Relaxed structures: RuAl(110) on CaF2(110) (fluorite structure)

The metal film is strained to fit the substrate, and the learned potential PET-MAD placed it. DFT then relaxed the substrate's upper half and the film's two nearest planes, with the rest of the film rigid.

The substrate's slab alone (10 Ca and 20 F atoms), relaxed in r2SCAN+rVV10:
30
Lattice="0 5.4162 0 -7.6596 0 0 0 0 27.502" pbc="T T F"
F -5.745 1.294 5.5
F -1.915 1.294 5.5
F -5.745 4.127 5.501
F -1.915 4.127 5.501
Ca -3.83 0.003 5.657
Ca 0 0.003 5.657
F -3.83 1.362 7.443
F 0 1.362 7.443
Ca -5.745 2.71 7.361
Ca -1.915 2.71 7.361
F -3.83 4.058 7.443
F 0 4.058 7.443
Ca -3.83 0 9.342
Ca 0 0 9.342
F -5.745 1.354 9.341
F -1.915 1.354 9.341
F -5.745 4.062 9.341
F -1.915 4.062 9.341
F -3.83 1.36 11.239
F 0 1.36 11.239
F -3.83 4.056 11.239
F 0 4.056 11.239
Ca -5.745 2.708 11.321
Ca -1.915 2.708 11.321
Ca -3.83 0.001 13.025
Ca 0 0.001 13.025
F -5.745 1.293 13.18
F -1.915 1.293 13.18
F -5.745 4.126 13.18
F -1.915 4.126 13.18

The strained film alone (12 Al and 12 Ru atoms), relaxed in r2SCAN+rVV10:
24
Lattice="0 5.4162 0 -7.6596 0 0 0 0 27.502" pbc="T T F"
Ru -0.426 0.119 15.597
Al -2.979 1.022 15.614
Ru -5.532 1.924 15.597
Al -0.426 2.827 15.614
Ru -2.979 3.73 15.597
Al -5.533 4.632 15.614
Ru -4.255 0.118 17.612
Al -6.808 1.02 17.6
Ru -1.702 1.923 17.612
Al -4.255 2.826 17.6
Ru -6.808 3.728 17.612
Al -1.702 4.631 17.6
Ru -0.426 0.118 19.624
Al -2.979 1.021 19.624
Ru -5.532 1.923 19.624
Al -0.426 2.826 19.624
Ru -2.979 3.729 19.624
Al -5.532 4.631 19.624
Ru -4.256 0.118 21.729
Al -6.809 1.021 21.729
Ru -1.702 1.923 21.729
Al -4.256 2.826 21.729
Ru -6.809 3.729 21.729
Al -1.702 4.631 21.729
